Relaxed point defects in Ni5B2 (C2/c)

Each is one defect in a periodic cell, named by the atoms that it adds and removes. Nearby atoms may have rearranged, and its site needn't be the most stable one. Unless it was free, the lattice is the bulk crystal's, which may come from another functional.

One interstitial H atom (B20HNi50), relaxed in r2SCAN with the lattice free:
71
Lattice="-6.2736 2.2446 5.0478 -0.6772 8.9654 5.0556 -4.9357 6.7299 -5.0702" pbc="T T T"
Ni -5.106 7.111 -3.824
Ni -4.187 4.974 -2.945
Ni -6.356 8.482 -2.192
B -4.094 7.672 -2.148
Ni -5.435 6.361 -1.298
Ni -5.439 10.842 -1.297
Ni -3.031 6.393 -0.956
Ni -8.636 8.618 -0.975
Ni -4.509 3.988 -0.402
B -6.797 7.653 -0.439
Ni -4.519 8.477 -0.392
B -6.802 12.134 -0.443
Ni -1.088 2.744 0.347
B -10.032 8.067 0.339
Ni -6.696 9.475 0.339
Ni -6.695 13.96 0.331
B -4.408 5.811 0.376
B -4.409 10.3 0.375
Ni -2.569 4.845 0.912
Ni -8.175 7.07 0.893
Ni -8.176 11.579 0.897
Ni -5.771 7.102 1.235
Ni -5.771 11.588 1.231
Ni -8.981 9.343 1.547
Ni -3.362 2.603 1.563
Ni -3.369 7.082 1.562
Ni -3.364 11.552 1.565
Ni -8.97 13.817 1.551
B -1.537 3.574 2.101
Ni -4.85 4.982 2.129
B -7.112 5.791 2.084
Ni -4.849 9.471 2.131
B -7.145 10.314 2.089
Ni -10.451 11.724 2.117
B -7.142 14.783 2.088
H -8.74 7.854 2.492
B -4.733 3.159 2.906
Ni -1.427 6.23 2.872
B -4.741 7.646 2.905
Ni -7.018 8.489 2.882
B -4.738 12.115 2.904
Ni -7.034 12.958 2.861
B -10.341 14.374 2.895
Ni -2.907 4.13 3.444
Ni -8.498 6.365 3.437
Ni -2.913 8.612 3.442
Ni -8.518 10.877 3.427
Ni -8.514 15.346 3.43
Ni -6.1 6.353 3.761
Ni -6.112 10.841 3.761
Ni -3.699 6.373 4.088
Ni -3.707 10.85 4.096
Ni -9.309 13.108 4.085
B -7.447 7.642 4.645
B -1.878 9.883 4.631
B -7.474 12.129 4.617
Ni -10.797 15.202 4.642
Ni -5.182 3.989 4.66
Ni -5.188 8.469 4.662
B -5.069 5.816 5.432
Ni -7.359 9.471 5.398
B -5.081 10.295 5.435
Ni -7.363 13.952 5.384
Ni -3.248 9.326 5.974
Ni -8.848 11.565 5.955
Ni -6.436 7.099 6.302
Ni -6.444 11.587 6.29
B -7.816 10.299 7.145
Ni -5.52 9.469 7.19
Ni -7.705 12.949 7.923
Ni -6.784 10.845 8.809

One interstitial Fe atom (B24FeNi60, net moment 4.6 μB), relaxed in r2SCAN with the lattice free:
85
Lattice="4.9528 6.8065 5.0811 -4.9145 6.7865 -5.0913 -1.3496 -0.0115 10.16" pbc="T T T"
B -4.127 7.668 -2.079
Ni -2.2 4.02 -1.612
Ni -3.112 6.111 -0.996
Fe -2.325 8.185 -0.775
B -1.219 5.257 -0.369
B -1.201 10.102 -0.446
Ni -1.171 2.77 0.37
B -4.474 5.775 0.414
Ni -1.044 11.878 0.41
Ni -0.863 7.022 0.513
Ni -2.565 4.835 1.003
Ni -2.606 9.575 1.053
Ni -0.209 9.385 1.222
Ni -0.151 0.379 1.287
Ni -0.097 4.806 1.299
Ni -3.302 7.16 1.451
Ni 0.685 2.669 2.131
B -1.53 8.087 2.069
B -1.523 3.565 2.162
Ni 0.831 7.334 2.233
Ni 0.801 11.796 2.161
Ni -1.487 1.741 2.904
B 0.894 5.482 2.944
Ni -1.381 6.28 2.924
B -4.658 7.686 2.902
B 0.841 9.937 2.915
Ni -1.358 10.867 2.88
Ni -2.911 8.715 3.316
Ni -2.895 4.168 3.503
Ni 2.733 6.45 3.517
Ni -0.471 4.167 3.803
Ni -0.541 8.665 3.794
Ni -0.509 13.225 3.822
Ni 1.864 8.667 4.146
Ni 1.916 4.25 4.218
Ni -3.655 6.497 4.197
B -1.8 10.05 4.611
Ni 0.298 1.844 4.711
B -1.872 5.416 4.674
Ni 0.469 6.311 4.718
B 3.752 7.753 4.688
Ni 0.431 10.743 4.72
Ni -1.84 2.824 5.418
B 0.524 3.671 5.515
B -5.028 5.894 5.525
Ni -1.677 7.21 5.464
B 0.476 8.163 5.511
Ni -1.671 11.843 5.505
Ni -3.213 9.145 5.589
Ni 2.372 7.215 6.048
Ni -3.228 4.921 6.077
Ni -0.829 0.403 6.349
Ni -0.834 4.915 6.361
Ni -0.926 9.457 6.402
Ni 1.551 4.994 6.702
Ni 1.503 9.433 6.719
Ni -4.016 7.167 6.836
Ni 0.004 2.739 7.209
B -2.161 3.579 7.209
B 3.38 5.932 7.239
B -2.134 8.002 7.201
Ni 0.045 7.32 7.281
Ni 0.238 11.953 7.315
Ni -3.281 9.504 7.755
Ni -2.186 1.739 7.963
B 0.172 5.477 8.052
Ni -2.072 6.221 8.103
B 0.146 10.078 8.055
Ni -1.821 11.131 8.134
Ni 2.013 6.493 8.584
Ni -1.129 4.102 8.924
Ni -1.235 8.712 8.927
Ni -1.106 13.285 8.924
Ni 1.296 4.213 9.201
Ni 1.187 8.728 9.212
Ni -0.357 1.797 9.706
Ni -0.144 6.204 9.846
B 3.061 7.779 9.763
Ni -0.186 10.835 9.874
B -0.017 3.559 10.586
B -0.17 8.073 10.558
Ni 1.704 7.182 11.087
Ni 0.867 9.426 11.705
Ni 0.973 4.847 11.79
B 2.735 6.014 12.302

One interstitial Zn atom (B24Ni60Zn), relaxed in r2SCAN with the lattice free:
85
Lattice="4.9811 6.7227 5.1041 -4.9266 6.7201 -5.1531 -1.3549 -0.042 10.2445" pbc="T T T"
B -2.626 5.861 -2.604
Zn -4.131 7.588 -2.287
Ni -2.274 4.171 -1.664
Ni -2.135 8.641 -1.698
Ni -2.964 6.397 -0.733
B -1.173 9.865 -0.459
B -1.213 5.421 -0.393
Ni -1.09 2.789 0.34
Ni -1.117 11.682 0.306
Ni -1.021 7.272 0.373
B -4.403 5.78 0.473
Ni -2.555 9.336 0.906
Ni -0.233 0.37 0.969
Ni -2.586 4.799 0.991
Ni -0.193 4.959 1.234
Ni -0.144 9.371 1.25
Ni -3.362 7.088 1.624
Ni 0.768 2.997 2.114
B -1.487 3.547 2.139
B -1.534 8.08 2.113
Ni 0.669 11.706 2.074
Ni 0.796 7.233 2.151
Ni -1.468 1.697 2.888
Ni -1.404 6.256 2.927
B -4.765 7.675 2.919
B 0.886 9.889 2.929
Ni -1.46 10.741 2.878
B 0.85 5.384 2.955
Ni -2.902 4.096 3.477
Ni 2.703 6.358 3.51
Ni -2.904 8.618 3.478
Ni -0.485 8.621 3.765
Ni -0.525 4.11 3.856
Ni -0.563 12.934 3.97
Ni 1.887 4.103 4.143
Ni -3.708 6.337 4.056
Ni 1.905 8.628 4.138
B 3.674 7.716 4.596
B -1.839 9.88 4.638
B -1.895 5.412 4.674
Ni 0.446 6.214 4.714
Ni 0.441 10.707 4.706
Ni 0.347 1.773 4.912
B -5.097 5.787 5.41
Ni -1.677 7.261 5.403
Ni -1.825 2.758 5.476
B 0.528 3.61 5.531
B 0.53 8.057 5.475
Ni -1.791 11.643 5.519
Ni -3.303 4.815 6.018
Ni 2.362 7.08 6.022
Ni -3.206 9.453 6.025
Ni -3.888 7.216 6.326
Ni -0.869 0.335 6.429
Ni -0.877 4.886 6.375
Ni -0.793 9.375 6.354
Ni 1.556 4.869 6.697
Ni 1.606 9.3 6.686
B -2.205 3.552 7.237
B 3.491 5.893 7.244
B -2.137 8.131 7.169
Ni 0.061 2.785 7.299
Ni 0.1 7.23 7.256
Ni 0.105 11.655 7.289
Ni -2.124 1.751 8.016
B 0.191 5.411 8.048
Ni -2.106 10.708 8.026
Ni -2.132 6.319 8.051
B 0.255 9.835 8.058
Ni 2.045 6.372 8.579
Ni -1.216 4.155 8.918
Ni -1.13 8.575 8.92
Ni -1.146 13.087 8.855
Ni 1.217 4.144 9.234
Ni 1.259 8.591 9.27
Ni -0.249 1.839 9.806
Ni -0.221 6.228 9.822
B 3.123 7.647 9.808
Ni -0.254 10.68 9.801
B -0.151 3.664 10.59
B -0.128 8.044 10.625
Ni 1.727 7.096 11.15
Ni 0.868 4.923 11.812
Ni 0.904 9.296 11.826
B 2.704 5.818 12.389
